Relaxed structures from a DFT study of NH2 adsorbed on α-cristobalite SiO2(101) with 4.9 F per nm²

They can include metastable forms and reference structures, such as a clean host or a free molecule. Learned potentials proposed many of the starting structures, and made any amorphous part.

A slab (F8H10NO56Si32, net moment 1 μB), relaxed in r2SCAN+rVV10 with the first 40 atoms held:
107
Lattice="12.8567 0 0 -2.0524 12.6918 0 0 0 25" pbc="T T F"
H 7.08 2.814 5
H 3.353 5.987 5
H -0.375 9.16 5
H 8.755 12.333 5
H 1.73 0.184 5.474
H 10.859 3.357 5.474
H 7.132 6.53 5.474
H 3.405 9.703 5.474
O 5.86 1.102 6.332
O 2.133 4.275 6.332
O 11.262 7.448 6.332
O 7.535 10.621 6.332
Si 6.589 2.542 6.355
Si 2.862 5.715 6.355
Si -0.866 8.888 6.355
Si 8.264 12.061 6.355
Si 2.254 0.294 6.843
O 9.267 0.518 6.773
Si 11.383 3.467 6.843
O 5.539 3.691 6.773
Si 7.656 6.64 6.843
O 1.812 6.864 6.773
Si 3.929 9.813 6.843
O 10.941 10.037 6.773
O 0 2.816 6.898
O 9.129 5.989 6.898
O 5.402 9.162 6.898
O 1.675 12.335 6.898
Si 5.232 0.017 7.345
O 2.383 1.84 7.29
Si 1.505 3.19 7.345
O 11.512 5.013 7.29
Si 10.634 6.363 7.345
O 7.785 8.186 7.29
Si 6.907 9.536 7.345
O 4.058 11.358 7.29
O 7.806 2.577 7.414
O 4.078 5.75 7.414
O 0.351 8.923 7.414
O 9.48 12.096 7.414
Si 9.103 1.718 7.844
Si 5.377 4.891 7.845
Si 1.649 8.065 7.845
Si 10.778 11.238 7.846
O 10.408 2.672 7.866
O 6.68 5.847 7.866
O 2.953 9.02 7.866
O -0.774 12.192 7.865
O 5.274 0.648 8.834
O 1.534 3.808 8.838
O 10.657 6.999 8.832
O 6.941 10.168 8.831
O 8.889 1.126 9.327
O 5.179 4.294 9.331
O 1.453 7.466 9.329
O 10.577 10.643 9.329
Si 4.741 0.357 10.327
Si 1.008 3.515 10.336
O 9.408 5.248 10.299
Si 10.122 6.698 10.325
O 5.671 8.436 10.314
Si 6.412 9.872 10.325
O 1.97 11.604 10.316
O 0.303 2.064 10.352
O 11.009 0.615 10.811
Si 9.537 1.264 10.803
O 3.688 1.499 10.757
Si 5.808 4.436 10.814
O -0.049 4.656 10.761
Si 2.077 7.604 10.815
O 9.053 7.814 10.78
O -0.16 10.129 10.833
Si -1.646 10.76 10.813
O 5.362 11.019 10.756
O 7.28 3.778 10.864
O 3.55 6.947 10.868
O 9.678 2.811 11.244
O 5.948 5.987 11.242
O 2.224 9.153 11.246
Si 12.499 0.95 11.313
Si 8.787 4.146 11.293
Si 5.055 7.322 11.299
Si 1.336 10.492 11.292
O -1.524 12.304 11.271
O 5.961 0.398 11.385
O 2.239 3.581 11.378
O 11.351 6.734 11.37
O 7.638 9.912 11.367
O 8.568 0.488 11.828
Si 3.532 2.72 11.802
O 4.842 3.65 11.835
Si -0.208 5.884 11.797
O 1.101 6.818 11.826
Si 8.927 9.057 11.813
O 10.282 9.915 11.809
Si 5.213 12.241 11.797
F 12.484 1.523 12.779
F 8.811 4.724 12.756
F 5.078 7.891 12.765
F 1.344 11.061 12.759
F 3.314 2.151 13.246
F -0.422 5.323 13.245
F 5.024 11.676 13.25
F 8.695 8.51 13.263
N 8.637 11.831 13.724
H 7.735 11.588 14.149
H 9.06 12.465 14.412

A slab (F8H10NO56Si32, net moment 1 μB), relaxed in r2SCAN+rVV10 with the first 40 atoms held:
107
Lattice="12.8567 0 0 -2.0524 12.6918 0 0 0 25" pbc="T T F"
H 7.08 2.814 5
H 3.353 5.987 5
H -0.375 9.16 5
H 8.755 12.333 5
H 1.73 0.184 5.474
H 10.859 3.357 5.474
H 7.132 6.53 5.474
H 3.405 9.703 5.474
O 5.86 1.102 6.332
O 2.133 4.275 6.332
O 11.262 7.448 6.332
O 7.535 10.621 6.332
Si 6.589 2.542 6.355
Si 2.862 5.715 6.355
Si -0.866 8.888 6.355
Si 8.264 12.061 6.355
Si 2.254 0.294 6.843
O 9.267 0.518 6.773
Si 11.383 3.467 6.843
O 5.539 3.691 6.773
Si 7.656 6.64 6.843
O 1.812 6.864 6.773
Si 3.929 9.813 6.843
O 10.941 10.037 6.773
O 0 2.816 6.898
O 9.129 5.989 6.898
O 5.402 9.162 6.898
O 1.675 12.335 6.898
Si 5.232 0.017 7.345
O 2.383 1.84 7.29
Si 1.505 3.19 7.345
O 11.512 5.013 7.29
Si 10.634 6.363 7.345
O 7.785 8.186 7.29
Si 6.907 9.536 7.345
O 4.058 11.358 7.29
O 7.806 2.577 7.414
O 4.078 5.75 7.414
O 0.351 8.923 7.414
O 9.48 12.096 7.414
Si 9.104 1.718 7.846
Si 5.375 4.892 7.843
Si 1.649 8.064 7.845
Si 10.778 11.238 7.845
O 10.408 2.673 7.865
O 6.68 5.845 7.866
O 2.953 9.019 7.866
O -0.774 12.193 7.866
O 5.266 0.648 8.831
O 1.547 3.821 8.834
O 10.663 6.981 8.838
O 6.93 10.172 8.832
O 8.902 1.124 9.329
O 5.161 4.3 9.328
O 1.452 7.467 9.331
O 10.582 10.639 9.329
Si 4.738 0.353 10.325
O 0.295 2.084 10.316
Si 1.014 3.529 10.327
O 9.433 5.236 10.35
Si 10.138 6.687 10.335
O 5.681 8.419 10.298
Si 6.394 9.869 10.325
O 1.944 11.608 10.314
O 11.021 0.611 10.834
Si 9.535 1.241 10.814
O 3.686 1.499 10.756
O 7.282 3.789 10.809
Si 5.809 4.436 10.803
O -0.04 4.671 10.758
Si 2.08 7.609 10.814
O 9.079 7.827 10.761
Si -1.651 10.776 10.815
O 5.325 10.985 10.78
O 3.552 6.95 10.864
O -0.178 10.12 10.868
O 5.95 5.983 11.246
O 2.22 9.159 11.243
O -1.504 12.325 11.248
Si 12.518 0.973 11.293
O 9.657 2.785 11.273
Si 8.771 4.123 11.312
Si 5.059 7.319 11.293
Si 1.328 10.494 11.299
O 5.963 0.393 11.367
O 2.234 3.57 11.385
O 11.369 6.753 11.378
O 7.624 9.906 11.37
O 8.606 0.394 11.809
Si 3.538 2.721 11.796
O 4.841 3.659 11.828
Si -0.196 5.892 11.802
O 1.114 6.822 11.835
Si 8.921 9.055 11.797
O 10.23 9.989 11.825
Si 5.2 12.229 11.812
F 12.527 1.542 12.759
F 8.757 4.702 12.777
F 5.083 7.898 12.755
F 1.35 11.065 12.765
F 3.349 2.155 13.249
F -0.414 5.323 13.246
F 8.708 8.495 13.245
F 4.967 11.683 13.263
N 6.975 2.333 13.715
H 6.074 2.073 14.132
H 7.382 2.969 14.41

A slab (F8H10NO56Si32, net moment 1 μB), relaxed in r2SCAN+rVV10 with the first 40 atoms held:
107
Lattice="12.8567 0 0 -2.0524 12.6918 0 0 0 25" pbc="T T F"
H 7.08 2.814 5
H 3.353 5.987 5
H -0.375 9.16 5
H 8.755 12.333 5
H 1.73 0.184 5.474
H 10.859 3.357 5.474
H 7.132 6.53 5.474
H 3.405 9.703 5.474
O 5.86 1.102 6.332
O 2.133 4.275 6.332
O 11.262 7.448 6.332
O 7.535 10.621 6.332
Si 6.589 2.542 6.355
Si 2.862 5.715 6.355
Si -0.866 8.888 6.355
Si 8.264 12.061 6.355
Si 2.254 0.294 6.843
O 9.267 0.518 6.773
Si 11.383 3.467 6.843
O 5.539 3.691 6.773
Si 7.656 6.64 6.843
O 1.812 6.864 6.773
Si 3.929 9.813 6.843
O 10.941 10.037 6.773
O 0 2.816 6.898
O 9.129 5.989 6.898
O 5.402 9.162 6.898
O 1.675 12.335 6.898
Si 5.232 0.017 7.345
O 2.383 1.84 7.29
Si 1.505 3.19 7.345
O 11.512 5.013 7.29
Si 10.634 6.363 7.345
O 7.785 8.186 7.29
Si 6.907 9.536 7.345
O 4.058 11.358 7.29
O 7.806 2.577 7.414
O 4.078 5.75 7.414
O 0.351 8.923 7.414
O 9.48 12.096 7.414
Si 9.104 1.718 7.846
Si 5.375 4.892 7.843
Si 1.649 8.064 7.845
Si 10.778 11.238 7.845
O 10.408 2.673 7.866
O 6.68 5.845 7.866
O 2.953 9.019 7.866
O -0.775 12.193 7.866
O 5.266 0.649 8.83
O 1.547 3.821 8.834
O 10.662 6.98 8.838
O 6.93 10.172 8.832
O 8.903 1.124 9.329
O 5.162 4.3 9.327
O 1.452 7.467 9.331
O 10.583 10.639 9.329
Si 4.736 0.354 10.324
O 0.292 2.086 10.315
Si 1.013 3.531 10.327
Si 10.137 6.689 10.336
O 5.68 8.422 10.3
Si 6.394 9.872 10.325
O 1.941 11.61 10.313
O 9.43 5.239 10.354
O 11.021 0.61 10.835
Si 9.535 1.241 10.814
O 3.686 1.501 10.754
O 7.28 3.787 10.812
Si 5.808 4.437 10.803
O -0.04 4.674 10.756
Si 2.08 7.61 10.814
O 9.08 7.831 10.76
Si -1.651 10.778 10.815
O 5.325 10.989 10.779
O 3.552 6.952 10.864
O -0.178 10.121 10.869
O 5.951 5.985 11.244
O 2.22 9.161 11.241
O -1.503 12.328 11.246
Si 12.517 0.974 11.293
O 9.657 2.786 11.27
Si 8.77 4.123 11.313
Si 5.059 7.32 11.294
Si 1.327 10.496 11.299
O 5.961 0.393 11.367
O 2.232 3.571 11.386
O 11.368 6.755 11.378
O 7.623 9.909 11.37
O 8.605 0.398 11.81
Si 3.537 2.722 11.796
O 4.839 3.662 11.829
Si -0.196 5.894 11.802
O 1.114 6.825 11.835
Si 8.921 9.059 11.797
O 10.229 9.993 11.826
Si 5.199 12.232 11.813
F 12.527 1.543 12.759
F 8.753 4.694 12.781
F 5.084 7.896 12.757
F 1.351 11.066 12.765
F 3.348 2.156 13.249
F -0.414 5.324 13.245
F 8.707 8.496 13.245
F 4.966 11.681 13.262
N 6.937 2.297 13.726
H 6.039 2.041 14.153
H 7.333 2.97 14.393

A slab (F8H10NO56Si32, net moment 1 μB), relaxed in r2SCAN+rVV10 with the first 40 atoms held:
107
Lattice="12.8567 0 0 -2.0524 12.6918 0 0 0 25" pbc="T T F"
H 7.08 2.814 5
H 3.353 5.987 5
H -0.375 9.16 5
H 8.755 12.333 5
H 1.73 0.184 5.474
H 10.859 3.357 5.474
H 7.132 6.53 5.474
H 3.405 9.703 5.474
O 5.86 1.102 6.332
O 2.133 4.275 6.332
O 11.262 7.448 6.332
O 7.535 10.621 6.332
Si 6.589 2.542 6.355
Si 2.862 5.715 6.355
Si -0.866 8.888 6.355
Si 8.264 12.061 6.355
Si 2.254 0.294 6.843
O 9.267 0.518 6.773
Si 11.383 3.467 6.843
O 5.539 3.691 6.773
Si 7.656 6.64 6.843
O 1.812 6.864 6.773
Si 3.929 9.813 6.843
O 10.941 10.037 6.773
O 0 2.816 6.898
O 9.129 5.989 6.898
O 5.402 9.162 6.898
O 1.675 12.335 6.898
Si 5.232 0.017 7.345
O 2.383 1.84 7.29
Si 1.505 3.19 7.345
O 11.512 5.013 7.29
Si 10.634 6.363 7.345
O 7.785 8.186 7.29
Si 6.907 9.536 7.345
O 4.058 11.358 7.29
O 7.806 2.577 7.414
O 4.078 5.75 7.414
O 0.351 8.923 7.414
O 9.48 12.096 7.414
Si 9.104 1.719 7.844
Si 5.376 4.892 7.843
Si 10.779 11.238 7.845
O 10.408 2.673 7.866
O 6.68 5.846 7.865
Si 1.652 8.061 7.85
O 2.95 9.023 7.862
O -0.775 12.193 7.865
O 5.261 0.654 8.831
O 1.527 3.816 8.835
O 10.655 6.992 8.834
O 6.939 10.175 8.829
O 8.896 1.129 9.331
O 5.169 4.296 9.328
O 1.485 7.443 9.328
O 10.574 10.65 9.332
Si 4.667 0.42 10.311
O 0.186 2.151 10.334
Si 0.945 3.578 10.32
O 9.303 5.313 10.311
Si 10.067 6.738 10.315
O 5.578 8.496 10.29
Si 6.347 9.916 10.306
O 1.807 11.715 10.309
O 3.662 1.621 10.693
O -0.088 4.755 10.701
O 9.035 7.917 10.7
O 5.316 11.095 10.692
Si 9.481 1.302 10.828
Si 5.762 4.484 10.82
Si 2.049 7.665 10.837
Si -1.703 10.824 10.832
O 10.946 0.637 10.929
O 7.219 3.797 10.924
O -0.24 10.157 10.946
O 3.512 6.996 10.988
O 2.197 9.25 11.099
O 9.63 2.86 11.226
O 5.932 6.045 11.191
O -1.555 12.383 11.229
Si 12.459 1.022 11.323
Si 8.73 4.19 11.312
Si 5.037 7.376 11.315
Si 1.282 10.549 11.288
O 5.864 0.419 11.394
O 2.145 3.62 11.399
O 11.257 6.764 11.401
O 7.539 9.939 11.394
O 8.474 0.547 11.834
Si 3.471 2.793 11.786
O 4.753 3.761 11.845
Si -0.262 5.95 11.778
O 1.005 6.929 11.811
Si 8.86 9.103 11.783
O 10.144 10.069 11.833
Si 5.134 12.277 11.776
F 12.515 1.575 12.794
F 8.791 4.755 12.777
F 5.218 7.942 12.772
F 1.393 11.07 12.769
F 3.28 2.165 13.21
F -0.436 5.337 13.211
F 8.668 8.49 13.212
F 4.937 11.651 13.202
N 2.678 8.41 13.947
H 3.243 9.224 14.212
H 2.456 7.968 14.845
